Relaxed surfaces of NaSr8Cu2Li2Si4Cl5 (P2/m)

Miller indices refer to the conventional cell with roughly a = 33.9 Å, b = 4.4 Å, c = 7.6 Å, beta = 94.3°. A slab's termination, or an adsorbate's site, needn't be the most stable one. Unless it was free, the lattice is the bulk crystal's, which may come from another functional.

A (100) slab (20 Cl, 8 Cu, 8 Li, 4 Na, 16 Si and 32 Sr atoms), relaxed in r2SCAN+rVV10:
88
Lattice="7.6079 0 0 0 8.767 0 0 0 49.2067" pbc="T T F"
Na 2.494 0.026 7.855
Na 6.259 6.537 7.932
Cl 1.144 6.725 9.064
Cl 4.924 8.621 9.146
Cl 1.367 2.053 9.189
Cl 5.136 4.512 9.3
Sr 0.02 0.033 11.048
Sr 3.776 2.224 10.991
Sr 0.048 4.344 10.998
Sr 3.732 6.549 11.052
Si 2.48 0.004 13.004
Li 5.082 0.001 12.96
Cu 1.268 2.193 12.999
Si 6.406 2.195 13.012
Si 2.476 4.378 13.003
Li 5.096 4.384 12.956
Cu 1.253 6.573 12.984
Si 6.409 6.575 13.007
Sr 0.028 -0.001 14.912
Sr 3.772 2.191 14.882
Sr 0.022 4.386 14.905
Sr 3.772 6.575 14.887
Cl 5.046 0.002 16.84
Cl 5.043 4.383 16.838
Cl 1.298 2.194 16.933
Cl 1.301 6.574 16.934
Sr 2.58 0.001 18.828
Sr 6.312 2.193 18.821
Sr 2.579 4.384 18.829
Sr 6.312 6.576 18.821
Cu 5.076 0.001 20.735
Si 7.554 0.001 20.732
Li 1.252 2.192 20.727
Si 3.856 2.192 20.743
Cu 5.076 4.384 20.735
Si 7.554 4.384 20.733
Li 1.252 6.576 20.726
Si 3.856 6.576 20.743
Sr 2.572 0.001 22.642
Sr 6.321 2.192 22.636
Sr 2.572 4.384 22.642
Sr 6.321 6.576 22.636
Cl 5.077 0.001 24.603
Cl 1.273 2.193 24.603
Cl 5.077 4.384 24.603
Cl 1.273 6.576 24.603
Sr 7.582 0.001 26.565
Sr 3.834 2.193 26.571
Sr 7.582 4.384 26.565
Sr 3.834 6.576 26.571
Si 2.6 0.001 28.474
Cu 5.079 0.001 28.471
Li 1.294 2.193 28.48
Si 6.298 2.193 28.464
Si 2.6 4.384 28.475
Cu 5.079 4.384 28.471
Li 1.294 6.576 28.48
Si 6.298 6.576 28.463
Sr 7.575 0 30.378
Sr 3.842 2.192 30.386
Sr 7.575 4.385 30.378
Sr 3.842 6.576 30.386
Cl 1.245 2.19 32.272
Cl 1.249 6.578 32.274
Cl 5.112 -0.001 32.369
Cl 5.108 4.386 32.367
Sr 2.525 0.003 34.302
Sr 6.382 2.192 34.32
Sr 2.519 4.383 34.295
Sr 6.382 6.575 34.324
Cu 1.293 2.189 36.222
Si 3.746 2.191 36.2
Si 0.067 4.387 36.203
Li 5.073 4.384 36.247
Cu 1.278 6.576 36.208
Si 3.749 6.578 36.195
Si 0.071 8.762 36.203
Li 5.058 0.001 36.251
Sr 6.423 2.166 38.155
Sr 2.527 4.416 38.159
Sr 6.378 6.607 38.216
Sr 2.499 8.728 38.209
Cl 5.018 0.129 39.907
Cl 1.18 6.436 40.018
Cl 1.402 2.341 40.143
Cl 5.23 4.237 40.061
Na 3.896 2.153 41.275
Na 0.053 4.41 41.351

A (21-2) slab (40 Cl, 16 Cu, 16 Li, 8 Na, 32 Si and 64 Sr atoms), relaxed in r2SCAN+rVV10 with the first 82 atoms held:
176
Lattice="11.6078 0 0 3.3277 34.0235 0 0 0 29.4282" pbc="T T F"
Sr 6.628 2.809 12.091
Sr 3.366 29.058 12.061
Cl 8.311 19.323 12.169
Si 4.132 4.749 12.341
Li 12.448 30.985 12.279
Cl 1.695 8.7 12.433
Si 10.763 12.536 12.418
Sr 5.802 21.313 12.399
Sr 8.297 14.484 12.702
Si 3.307 23.251 12.651
Cl 12.479 27.202 12.744
Si 9.939 31.036 12.729
Cu 1.678 4.813 12.854
Cl 5.824 16.532 12.967
Sr 7.474 32.982 13.015
Sr 10.819 6.762 13.137
Sr 8.293 10.704 13.126
Cu 12.461 23.314 13.164
Cl 1.676 0.971 13.287
Na 3.34 17.983 13.287
Cu 5.826 12.653 13.409
Sr 9.994 25.263 13.447
Sr 7.468 29.204 13.437
Sr 10.813 2.984 13.559
Cl 12.463 19.434 13.606
Cu 5.001 31.153 13.72
Si 8.347 4.931 13.844
Cl 5.807 8.765 13.829
Si 3.372 12.715 13.922
Sr 9.99 21.482 13.872
Cl 4.984 27.266 14.14
Sr 12.485 14.653 14.174
Si 7.524 23.431 14.156
Si 14.155 31.217 14.233
Li 5.839 4.982 14.295
Cl 9.976 16.643 14.405
Sr 3.313 6.909 14.512
Sr 11.659 33.157 14.483
Sr 12.487 10.881 14.604
Li 5.015 23.479 14.607
Cl 5.824 1.133 14.714
Na 7.488 18.145 14.714
Li 9.961 12.811 14.821
Sr 2.489 25.409 14.824
Sr 3.317 3.133 14.945
Sr 11.663 29.382 14.916
Cl 5 19.647 15.024
Li 9.137 31.308 15.134
Si 0.821 5.073 15.196
Cl 9.993 9.024 15.288
Si 7.453 12.859 15.272
Sr 2.491 21.637 15.254
Si 11.604 23.575 15.506
Sr 4.986 14.808 15.557
Cl 9.169 27.525 15.599
Si 6.629 31.359 15.584
Cu 9.975 5.137 15.708
Cl 2.513 16.856 15.822
Sr 4.163 33.306 15.869
Sr 7.508 7.086 15.992
Sr 4.982 11.027 15.981
Cu 9.15 23.637 16.019
Cl 9.973 1.295 16.141
Na 11.637 18.307 16.141
Cu 2.515 12.977 16.264
Sr 6.683 25.587 16.302
Sr 4.157 29.528 16.291
Sr 7.502 3.308 16.414
Cl 9.152 19.758 16.461
Cu 13.298 31.477 16.575
Si 5.037 5.255 16.699
Cl 2.497 9.089 16.684
Sr 6.679 21.806 16.726
Si 11.669 13.039 16.777
Sr 9.174 14.977 17.029
Si 4.213 23.754 17.01
Cl 13.281 27.59 16.995
Li 2.528 5.306 17.149
Si 10.845 31.541 17.087
Cl 6.665 16.967 17.259
Sr 8.348 33.481 17.338
Sr 11.61 7.232 17.367
Cu 12.19 12.071 8.118
Si 9.885 12.09 8.347
Cu 11.378 30.484 8.441
Sr 7.717 14.168 8.559
Li 4.662 12.346 8.679
Si 9.061 30.522 8.666
Sr 6.832 32.593 8.892
Sr 7.573 10.19 9.035
Li 3.835 30.582 9.024
Cl 1.308 0.415 9.287
Sr 6.778 28.611 9.367
Si 2.374 12.195 9.558
Cl 5.193 8.335 9.854
Sr 11.604 14.291 9.919
Si 13.156 30.639 9.907
Cl 4.348 26.826 10.202
Sr 10.778 32.735 10.187
Sr 11.528 10.288 10.326
Cl 9.18 16.245 10.314
Sr 2.619 6.538 10.35
Cl 5.007 0.732 10.612
Cu 9.142 12.35 10.611
Na 6.67 17.764 10.65
Sr 13.403 25.019 10.646
Sr 2.434 2.647 10.718
Sr 10.717 28.758 10.669
Cu 8.325 30.82 10.923
Li 9.439 4.664 11.034
Si 11.877 4.756 10.98
Si 6.679 12.448 11.019
Cl 4.222 19.264 11.023
Sr 13.365 21.135 11.112
Cl 8.978 8.491 11.204
Sr 4.107 14.372 11.263
Li 8.638 23.14 11.331
Si 11.089 23.15 11.262
Si 5.866 30.868 11.348
Sr 3.334 32.862 11.444
Cl 8.178 26.96 11.543
Sr 4.176 10.575 11.614
Cl 13.165 16.325 11.718
Sr 6.601 6.667 11.792
Cl 9 0.82 12.047
Li 1.652 12.464 11.958
Na 10.686 17.836 12.03
Sr 5.784 25.165 12.11
Sr 9.199 11.131 17.326
Cl 2.649 1.453 17.373
Li 13.328 23.793 17.484
Sr 8.371 29.616 17.633
Na 4.215 18.3 17.712
Cl 13.169 20.092 17.712
Sr 10.826 25.722 17.823
Sr 11.686 3.433 17.889
Cl 6.815 9.305 17.9
Si 9.118 5.353 18.103
Si 3.915 13.047 18.14
Li 6.353 13.142 18.082
Sr 10.789 21.986 18.21
Cl 5.984 27.815 18.219
Sr 1.757 15.186 18.41
Cl 10.738 17.019 18.424
Si 8.286 23.915 18.376
Li 5.539 31.633 18.403
Cu 6.654 5.447 18.507
Si 3.092 31.599 18.463
Sr 12.489 33.647 18.685
Cl 6.613 1.536 18.82
Sr 4.257 7.513 18.767
Sr 1.566 11.261 18.772
Na 8.26 18.54 18.757
Cu 5.851 23.953 18.815
Cl 5.903 20.08 19.113
Sr 3.466 25.989 19.119
Sr 12.361 29.773 19.087
Sr 4.185 3.53 19.221
Cl 10.611 9.435 19.23
Si 1.806 5.614 19.532
Sr 3.446 21.999 19.527
Cl 9.813 27.977 19.573
Cl 2.745 17.508 19.847
Si 12.644 24.071 19.889
Na 12.068 18.795 20.011
Sr 8.208 7.634 20.062
Cl 9.701 20.144 20.344
Li 11.11 5.563 20.364
Sr 7.407 26.131 20.401
Sr 8.103 3.691 20.603
Si 5.901 5.73 20.767
Sr 7.396 22.12 20.803
Li 10.406 24.159 20.875
Cu 3.59 5.764 20.987
Si 5.153 24.186 21.088
Cu 2.839 24.209 21.323

A (100) slab (10 Cl, 4 Cu, 4 Li, 2 Na, 8 Si and 16 Sr atoms), relaxed in r2SCAN+rVV10 with the first 34 atoms held:
44
Lattice="4.3835 0 0 0 7.6079 0 0 0 49.2067" pbc="T T F"
Cu 2.192 1.271 13.01
Si 0 2.489 13.006
Li 0 5.095 13.012
Si 2.192 6.397 13.015
Sr 0 0.032 14.915
Sr 2.192 3.767 14.905
Cl 0 5.047 16.828
Cl 2.192 1.299 16.921
Sr 0 2.579 18.842
Sr 2.192 6.312 18.832
Li 2.192 1.251 20.732
Si 2.192 3.856 20.743
Cu 0 5.074 20.737
Si 0 7.557 20.732
Sr 0 2.573 22.642
Sr 2.192 6.321 22.634
Cl 2.192 1.273 24.603
Cl 0 5.077 24.603
Sr 2.192 3.834 26.573
Sr 0 7.582 26.564
Li 2.192 1.296 28.475
Si 0 2.598 28.475
Cu 0 5.081 28.47
Si 2.192 6.299 28.463
Sr 2.192 3.842 30.374
Sr 0 7.575 30.365
Cl 2.192 1.248 32.286
Cl 0 5.107 32.379
Sr 0 2.515 34.292
Sr 2.192 6.387 34.301
Si 0 0.058 36.201
Cu 2.192 1.276 36.197
Si 2.192 3.758 36.192
Li 0 5.059 36.195
Na 2.192 6.404 7.96
Cl 0 5.212 9.145
Cl 2.192 1.146 9.217
Sr 2.192 3.718 11.013
Sr 0 0.05 11.058
Sr 2.192 6.346 38.142
Sr 0 2.543 38.179
Cl 0 5.19 39.898
Cl 2.192 1.07 40.155
Na 0 7.478 41.289

A (510) slab (30 Cl, 12 Cu, 12 Li, 6 Na, 24 Si and 48 Sr atoms), relaxed in r2SCAN+rVV10 with the first 56 atoms held:
132
Lattice="7.6079 0 0 -2.5307 40.2898 0 0 0 28.2418" pbc="T T F"
Sr 2.579 23.533 11.906
Cl 5.107 39.66 11.913
Si 6.288 3.762 12.149
Cl 1.274 11.786 12.127
Sr -1.287 27.907 12.13
Cu 3.807 3.766 12.151
Cl 0.005 8.192 12.408
Si 2.489 16.251 12.409
Li 5.095 16.256 12.412
Sr -0.026 32.397 12.429
Cl 1.299 20.728 12.7
Sr 3.842 36.786 12.662
Si -0.051 25.118 12.934
Cu 5.074 25.123 12.937
Sr 5.045 0.975 12.954
Sr 1.307 5.362 13.186
Na 2.539 9.414 13.201
Sr 3.77 13.467 13.216
Cl 1.273 29.559 13.201
Sr 0.032 17.853 13.448
Si 2.598 34 13.468
Cu 5.081 33.996 13.465
Sr -1.296 22.332 13.74
Cl 1.248 38.39 13.702
Li -0.018 2.573 13.989
Si 2.588 2.577 13.992
Cl 5.072 10.637 13.994
Sr 2.573 26.721 13.973
Cl 3.804 7.042 14.275
Cu 1.271 15.062 14.251
Si 6.397 15.066 14.253
Sr 3.834 31.211 14.272
Cl 5.047 19.458 14.488
Sr -0.033 35.586 14.496
Li 1.251 23.926 14.773
Si 3.856 23.936 14.779
Sr -1.22 40.081 14.798
Sr 5.051 4.168 15.024
Na 6.343 8.222 15.04
Cl 5.077 28.367 15.04
Sr 0.026 12.276 15.056
Sr 3.767 16.652 15.281
Si -1.309 32.798 15.301
Li 1.296 32.807 15.307
Sr 2.579 21.148 15.584
Cl 5.107 37.276 15.592
Cu 3.807 1.382 15.829
Si 6.288 1.378 15.827
Cl 1.274 9.402 15.805
Sr -1.287 25.522 15.808
Cl 0.005 5.807 16.086
Si 2.489 13.867 16.087
Li 5.095 13.871 16.09
Sr -0.026 30.012 16.107
Sr 3.842 34.402 16.34
Cl 1.299 18.344 16.378
Sr 0.339 16.588 7.808
Sr 2.381 25.723 8.283
Li 4.912 18.491 8.371
Cl 1.527 13.825 8.752
Si 2.473 18.357 8.779
Sr 0.173 34.589 8.809
Cl 1.215 23.008 9.212
Si -0.041 27.387 9.165
Sr 4.831 3.076 9.42
Cu 5.292 27.182 9.416
Sr 3.804 15.655 9.599
Sr 0.239 20.164 9.719
Cl 1.365 31.885 9.736
Si 2.58 36.265 9.694
Na 2.813 11.567 9.819
Cu 4.855 36.059 9.945
Li 0.203 4.99 10.105
Sr -1.241 24.515 10.1
Sr 2.474 29.091 10.149
Cl 3.622 0.421 10.245
Si 2.645 4.813 10.369
Si 6.442 17.397 10.387
Cl 5.106 12.916 10.52
Cu 1.272 17.321 10.625
Sr 3.79 33.4 10.633
Sr 0.03 37.961 10.662
Cl 3.984 9.328 10.79
Cl 5.274 21.723 10.958
Si 3.821 26.27 11.021
Li 1.222 26.3 11.093
Sr 1.296 2.085 11.16
Sr 4.913 6.578 11.396
Sr 0.045 14.547 11.377
Sr 3.837 19.045 11.468
Cl 4.887 30.627 11.524
Na 6.317 10.471 11.563
Si -1.277 35.144 11.551
Li 1.325 35.186 11.626
Cu 5.092 22.807 16.548
Na 2.567 7.166 16.713
Cl 1.436 27.257 16.699
Sr 2.5 38.842 16.702
Si -0.066 22.703 16.767
Sr 1.299 3.077 16.872
Sr 3.836 11.05 16.992
Sr -0.026 15.645 17.097
Cu 5.065 31.69 17.078
Cl 1.077 36.125 17.232
Si 2.611 31.613 17.31
Sr 6.127 19.935 17.418
Cl 4.902 8.323 17.465
Sr 2.559 24.446 17.609
Li 7.56 0.229 17.661
Si 2.548 0.287 17.749
Cu 1.033 12.985 17.75
Cl 3.78 4.777 17.772
Sr 3.995 28.848 17.944
Si 6.362 12.795 18.02
Cl 5.12 17.137 17.977
Sr -0.012 33.331 18.13
Na 6.117 6.067 18.41
Si 3.898 21.735 18.357
Cl 4.921 26.079 18.517
Sr 5.1 2.035 18.638
Li 1.468 21.524 18.695
Sr -1.298 37.769 18.667
Sr 3.919 14.42 18.876
Si -1.345 30.606 18.879
Cl 5.27 34.994 19.049
Li 1.081 30.442 19.24
Sr 6.061 23.425 19.396
Cu 1.481 39.687 19.379
Cl -0.153 3.735 19.478
Si 3.762 39.474 19.624
Sr 4.117 32.326 19.925
Sr 1.086 0.89 20.454

A (411) slab (40 Cl, 16 Cu, 16 Li, 8 Na, 32 Si and 64 Sr atoms), relaxed in r2SCAN+rVV10 with the first 88 atoms held:
176
Lattice="8.7804 0 0 -2.2196 37.5991 0 0 0 31.2001" pbc="T T F"
Sr 2.188 9.366 12.525
Sr 6.631 9.354 12.553
Sr -0.021 29.739 12.586
Sr 4.418 29.734 12.615
Cu 0.016 7.099 12.843
Li 4.388 7.102 12.833
Na 0.011 12.981 12.89
Na 4.401 12.981 12.89
Cu 0.007 18.864 12.937
Li 4.415 18.861 12.947
Li 2.178 27.474 12.893
Cu 6.585 27.474 12.904
Cu -0.001 36.088 12.876
Li 4.405 36.088 12.887
Sr 2.172 16.608 13.227
Sr 2.166 33.828 13.165
Sr 6.604 33.823 13.194
Sr 6.615 16.597 13.255
Si 6.646 6.537 14.005
Si 2.166 6.552 13.955
Si -0.044 26.927 14.016
Si 4.435 26.915 14.067
Sr -0.005 4.284 14.272
Sr 4.445 4.278 14.308
Sr 6.563 24.66 14.334
Sr 2.235 24.653 14.37
Cl 6.583 1.926 14.533
Cl 0.013 10.61 14.55
Cl 4.408 10.562 14.53
Cl 2.241 1.998 14.599
Cl 6.601 13.691 14.645
Cl 4.373 22.303 14.596
Cl 2.197 30.95 14.598
Cl 6.588 30.95 14.598
Cl 2.206 13.738 14.665
Cl 0.031 22.374 14.662
Sr 2.16 37.246 14.825
Sr 2.17 20.023 14.887
Sr 6.62 20.017 14.923
Sr -2.169 37.24 14.861
Si -0.04 34.985 15.128
Si 4.448 17.748 15.24
Si -0.032 17.763 15.19
Si 4.439 34.972 15.179
Sr 0 7.703 15.94
Sr 4.442 7.692 15.968
Sr 2.229 28.071 16.03
Sr 6.571 28.076 16.001
Li 2.2 5.439 16.248
Cu 6.608 5.436 16.258
Na 2.213 11.319 16.305
Na 6.603 11.319 16.305
Li -0.01 25.812 16.308
Cu 4.396 25.812 16.319
Li 2.217 34.426 16.302
Cu 6.591 34.425 16.291
Li 2.227 17.199 16.363
Cu 6.599 17.202 16.352
Sr -0.016 14.946 16.642
Sr -0.023 32.166 16.58
Sr 4.416 32.161 16.609
Sr 4.426 14.935 16.67
Si -0.022 4.89 17.37
Si 4.458 4.875 17.42
Si 6.548 25.265 17.431
Si 2.247 25.252 17.482
Sr 2.256 2.615 17.723
Sr 6.587 2.622 17.687
Sr 4.375 22.998 17.749
Sr 0.046 22.991 17.785
Cl 4.395 0.264 17.949
Cl 2.22 8.9 17.945
Cl 0.053 0.335 18.014
Cl 6.605 8.947 17.965
Cl 2.185 20.641 18.011
Cl 0.009 29.287 18.013
Cl 4.399 29.287 18.013
Cl 4.413 12.029 18.06
Cl 0.018 12.076 18.08
Cl 6.623 20.712 18.077
Sr -0.028 35.584 18.24
Sr -0.019 18.36 18.302
Sr 4.431 18.354 18.338
Sr 4.424 35.577 18.277
Si 6.552 33.322 18.543
Si 6.56 16.101 18.605
Si 2.251 33.31 18.594
Si 2.26 16.086 18.655
Cl 0.052 13.593 8.374
Cl 4.389 13.646 8.378
Li 6.609 8.34 9.108
Li 4.402 28.831 9.129
Sr 0.079 10.933 9.268
Sr 4.349 10.998 9.303
Sr 6.655 31.321 9.339
Sr 2.187 31.428 9.462
Na 2.206 14.649 9.681
Na 6.621 14.579 9.669
Cu 2.196 8.529 9.755
Cu -0.013 28.953 9.804
Si 4.395 8.146 10.418
Si 2.191 28.574 10.483
Si 0.013 8.133 10.558
Si 6.579 28.538 10.624
Sr 2.167 5.776 10.889
Sr -0.046 26.2 10.938
Sr 6.64 5.785 10.965
Sr 4.432 26.215 11.001
Cl -0.018 3.531 11.202
Cl 6.589 12.052 11.224
Sr 6.605 1.086 11.346
Cl 4.434 3.584 11.258
Cl 2.217 12.107 11.267
Cl 6.55 23.926 11.258
Cl 2.225 23.983 11.315
Sr 2.229 1.215 11.442
Sr 4.392 21.501 11.449
Cl 0.013 32.464 11.403
Cl 4.362 32.451 11.432
Sr 0.017 21.632 11.538
Cl 0.007 15.247 11.585
Cl 4.397 15.289 11.611
Si 2.091 19.488 11.929
Si 6.712 19.5 11.949
Si -2.082 36.699 11.875
Si 2.087 36.681 11.855
Sr 2.316 6.004 19.441
Sr 6.558 6.013 19.393
Na 0.034 9.742 19.542
Sr 0.098 26.417 19.492
Sr 4.35 26.429 19.481
Na 4.44 9.764 19.628
Cu 4.446 3.762 19.693
Cu 2.238 24.127 19.734
Cu 4.4 32.801 19.708
Li 0.039 15.536 19.812
Cu 4.409 15.578 19.773
Li 0.028 32.762 19.752
Sr 2.245 30.501 19.926
Li 0.034 3.989 19.962
Sr 2.26 13.263 19.997
Sr 6.567 13.301 20.132
Li 6.609 24.394 20.068
Sr 6.558 30.522 20.055
Si 2.357 3.168 20.702
Si 6.511 3.154 20.689
Si 4.292 23.546 20.75
Si 0.162 23.559 20.771
Sr 4.426 1.026 21.111
Sr 0.048 1.162 21.144
Sr 2.216 21.386 21.137
Cl 6.717 10.504 21.247
Sr 6.626 21.534 21.169
Cl 2.201 27.809 21.225
Cl 6.65 27.762 21.175
Cl 2.185 10.469 21.252
Cl -0.007 19.059 21.347
Cl -0.015 36.268 21.29
Cl 4.436 36.328 21.348
Cl 4.446 19.117 21.407
Sr 6.548 34.042 21.609
Sr 2.255 16.827 21.727
Sr 6.556 16.827 21.664
Sr 2.246 34.047 21.672
Si 4.399 14.502 22.04
Si 4.391 31.721 21.978
Si 0.007 31.668 22.125
Si 0.014 14.458 22.189
Cu 2.211 14.075 22.825
Cu 2.206 31.293 22.766
Sr 0.031 11.616 23.194
Sr 0.008 28.826 23.156
Sr 4.291 28.977 23.335
Sr 4.274 11.789 23.445
Li 6.585 14.21 23.541
Li 6.575 31.421 23.483

A (012) slab (40 Cl, 16 Cu, 16 Li, 8 Na, 32 Si and 64 Sr atoms), relaxed in r2SCAN+rVV10 with the first 76 atoms held:
176
Lattice="11.6078 0 0 -1.6586 33.8607 0 0 0 28.8179" pbc="T T F"
Sr 4.188 13.012 12.048
Si 6.618 21.744 11.997
Si 9.169 29.491 12.03
Cl 1.695 7.275 12.196
Sr 10.813 1.451 12.342
Cl 4.166 17.82 12.295
Li 1.664 11.087 12.375
Sr 6.677 27.566 12.394
Cu 4.164 21.719 12.513
Sr 10.819 5.247 12.564
Cl 1.679 14.935 12.611
Sr 6.673 31.361 12.604
Si 10.763 11.059 12.828
Cl 4.182 25.622 12.755
Sr 1.693 19.794 12.901
Li 4.151 29.429 12.934
Si 8.347 3.322 12.952
Sr 1.697 23.592 13.12
Sr 8.293 9.133 13.218
Na 10.799 16.363 13.169
Cl 4.166 33.293 13.169
Li 5.839 3.297 13.405
Sr 8.297 12.931 13.437
Si 1.642 29.403 13.386
Si -0.774 21.667 13.51
Cl 5.807 7.104 13.583
Sr 3.317 1.365 13.734
Cl 8.311 17.791 13.727
Cu 5.826 11.007 13.825
Sr -0.829 27.479 13.774
Sr 3.313 5.159 13.944
Cl 5.824 14.905 14.044
Li 8.326 21.638 13.963
Sr -0.823 31.274 13.996
Cl 8.294 25.45 14.142
Si 0.821 3.234 14.308
Si 3.372 10.982 14.341
Sr 5.802 19.714 14.29
Cu 8.312 29.352 14.382
Sr 5.8 23.504 14.502
Na 3.34 16.282 14.603
Cl 8.314 33.212 14.603
Sr 0.879 9.059 14.704
Cu 9.975 3.211 14.824
Sr 0.877 12.85 14.917
Si 3.307 21.582 14.865
Si 5.858 29.329 14.899
Cl 9.993 7.113 15.065
Sr 7.502 1.289 15.211
Li 9.961 10.925 15.244
Cl 0.855 17.658 15.163
Sr 3.366 27.404 15.263
Sr 7.508 5.085 15.432
Cu 0.853 21.556 15.381
Cl 9.976 14.773 15.479
Sr 3.362 31.199 15.472
Cl 0.872 25.459 15.623
Si 7.453 10.897 15.697
Si 5.037 3.16 15.82
Sr 9.99 19.632 15.77
Li 0.84 29.267 15.802
Na 7.488 16.201 16.037
Sr 9.994 23.43 15.989
Cl 0.855 33.131 16.037
Sr 4.982 8.971 16.086
Li 2.528 3.134 16.273
Sr 4.986 12.769 16.305
Si 9.939 29.241 16.255
Si 7.524 21.505 16.378
Cl 2.497 6.942 16.452
Sr 0.006 1.202 16.602
Cl 5 17.629 16.596
Sr 7.468 27.316 16.643
Cu 2.515 10.845 16.694
Sr 0.002 4.997 16.812
Li 5.015 21.476 16.831
Sr 2.953 13.419 7.994
Cu 0.563 11.297 8.522
Sr 5.483 31.643 8.461
Si 9.865 11.282 8.67
Cl 0.865 15.39 8.741
Sr 7.614 9.264 9.02
Sr 7.47 13.129 9.122
Cu 3.047 29.621 9.076
Si 0.74 29.629 9.231
Cl 3.412 33.644 9.194
Li 4.837 11.04 9.313
Na 10.071 16.692 9.289
Sr 2.577 1.597 9.562
Cl 5.16 7.351 9.62
Sr 10.086 27.623 9.591
Sr 9.953 31.493 9.669
Sr 2.633 5.459 9.786
Cl 7.593 18.015 9.75
Si 2.421 11.219 9.922
Cl 4.749 15.091 9.886
Li 7.341 29.394 9.898
Si 0.324 3.532 10.1
Li 9.471 3.483 10.122
Sr 5.086 19.912 10.119
Cl 7.636 25.706 10.187
Sr 5.089 23.798 10.323
Sr -0.108 9.202 10.413
Si 4.907 29.552 10.479
Cl 7.274 33.417 10.481
Sr -0.114 13.181 10.629
Na 2.381 16.599 10.57
Si 2.781 21.84 10.601
Li 0.319 21.816 10.705
Cl 9.01 7.263 10.949
Sr 6.635 1.46 11.016
Cu 9.108 11.163 10.989
Sr 2.372 27.54 10.979
Sr 6.628 5.372 11.216
Cl -0.103 18.007 11.176
Sr 2.38 31.513 11.171
Cl 9.077 15.016 11.288
Si 6.671 11.126 11.428
Si 4.181 3.402 11.461
Cl -0.12 25.609 11.501
Sr 9.079 19.802 11.576
Cu -0.013 29.517 11.551
Na 6.589 16.39 11.75
Sr 4.182 9.185 11.834
Sr 9.095 23.715 11.774
Cl 0.01 33.396 11.792
Cu 1.727 3.383 12.021
Cl 2.566 14.704 16.568
Cl 4.979 25.227 16.808
Sr 7.379 31.085 16.994
Si 0.013 10.87 17.148
Si 9.119 3.069 17.21
Na 0.159 16.069 17.227
Cl 5.065 33.1 17.217
Sr 2.532 19.547 17.303
Cu 4.891 29.166 17.253
Sr 9.209 8.866 17.454
Sr 2.552 23.361 17.521
Cu 6.675 3.062 17.632
Sr 9.118 12.78 17.646
Cl 6.832 6.952 17.669
Si 0.011 21.436 17.732
Si 2.455 29.249 17.699
Cl 9.298 17.483 17.828
Sr 4.274 1.046 18.03
Cl 6.648 14.605 18.015
Sr 0.075 27.206 17.991
Cu 9.173 21.408 18.18
Cl 9.319 25.293 18.237
Sr -0.031 31.142 18.224
Sr 4.254 5.054 18.263
Si 3.957 10.639 18.457
Cl 9.058 32.978 18.545
Li 6.383 10.756 18.56
Na 3.945 15.821 18.58
Sr 6.778 19.382 18.574
Si 1.844 2.989 18.668
Sr 6.754 23.433 18.817
Cl 10.656 6.888 19.033
Sr 1.498 8.994 18.985
Si 6.379 28.904 19.018
Cl 1.533 17.36 19.098
Li 8.817 29.028 19.15
Sr 8.197 0.894 19.325
Si 4.373 21.354 19.254
Li 11.141 2.92 19.476
Sr 8.227 4.964 19.544
Cl 1.534 25.289 19.657
Sr -0.855 19.273 19.829
Sr 3.83 27.601 19.788
Si 5.969 2.936 19.906
Cu 3.638 2.921 20.13
Sr -0.862 23.299 20.1
Li 2.171 21.278 20.312
Si 8.484 21.272 20.449
Cu 6.173 21.27 20.694

A (20-1) slab (20 Cl, 8 Cu, 8 Li, 4 Na, 16 Si and 32 Sr atoms), relaxed in r2SCAN+rVV10 with the first 56 atoms held:
88
Lattice="4.3835 0 0 0 36.1083 0 0 0 33.2298" pbc="T T F"
Cl 2.192 8.52 12.101
Cu 2.192 23.917 12.431
Sr 0 6.272 12.625
Si 2.192 32.065 12.727
Cl 0 0 12.94
Na 2.192 18.054 12.94
Sr 0 21.701 12.929
Sr 0 14.407 12.951
Si 2.192 4.043 13.152
Sr 0 29.837 13.255
Cu 2.192 12.191 13.449
Cl 2.192 27.588 13.778
Cu 0 3.621 14.295
Sr 0 25.265 14.26
Si 0 11.767 14.591
Cl 0 18.972 14.641
Sr 0 33.392 14.596
Sr 2.192 1.407 14.796
Cl 2.192 15.846 14.823
Si 2.192 23.049 14.756
Sr 2.192 9.54 15.12
Li 2.192 31.14 15.162
Cl 0 7.29 15.643
Li 0 22.589 15.974
Sr 2.192 4.969 16.123
Si 0 30.682 16.381
Sr 2.192 13.094 16.457
Na 0 16.718 16.501
Sr 2.192 20.342 16.546
Cl 2.192 34.772 16.501
Si 0 2.753 16.621
Sr 2.192 28.466 16.879
Li 0 10.846 17.029
Cl 0 26.145 17.359
Li 2.192 2.296 17.84
Sr 2.192 23.895 17.882
Si 2.192 10.386 18.246
Cl 2.192 17.59 18.18
Sr 2.192 32.029 18.207
Sr 0 0.043 18.407
Cl 0 14.463 18.361
Si 0 21.668 18.412
Sr 0 8.17 18.743
Cu 0 29.814 18.708
Cl 2.192 5.848 19.224
Cu 2.192 21.244 19.554
Sr 0 3.599 19.748
Si 2.192 29.392 19.85
Sr 0 11.734 20.074
Na 2.192 15.381 20.063
Sr 0 19.028 20.052
Cl 0 33.436 20.063
Si 2.192 1.37 20.275
Sr 0 27.164 20.378
Cu 2.192 9.519 20.572
Cl 2.192 24.915 20.901
Li 2.192 33.843 7.899
Cl 2.192 18.323 8.386
Si 0 33.314 9.323
Sr 2.192 15.786 9.571
Na 0 19.42 9.584
Li 0 13.13 9.661
Sr 2.192 31.074 9.769
Cl 0 28.741 10.348
Sr 2.192 26.439 10.765
Si 2.192 13.033 11.101
Sr 2.192 34.817 11.118
Cl 0 17.013 11.42
Cl 2.192 20.199 11.436
Si 0 24.4 11.405
Cu 0 32.503 11.563
Sr 0 10.767 11.676
Sr 0 22.616 21.343
Cu 0 0.984 21.456
Cl 0 16.348 21.532
Si 0 9.054 21.611
Sr 0 30.832 21.623
Si 2.192 20.373 21.91
Sr 2.192 34.92 22.025
Sr 2.192 7.048 22.277
Cl 0 4.688 22.672
Sr 2.192 2.433 23.184
Cl 2.192 32.162 23.293
Sr 2.192 17.666 23.412
Li 0 20.234 23.375
Si 0 0.174 23.824
Li 2.192 0.055 25.28
Sr 0 33.6 25.389
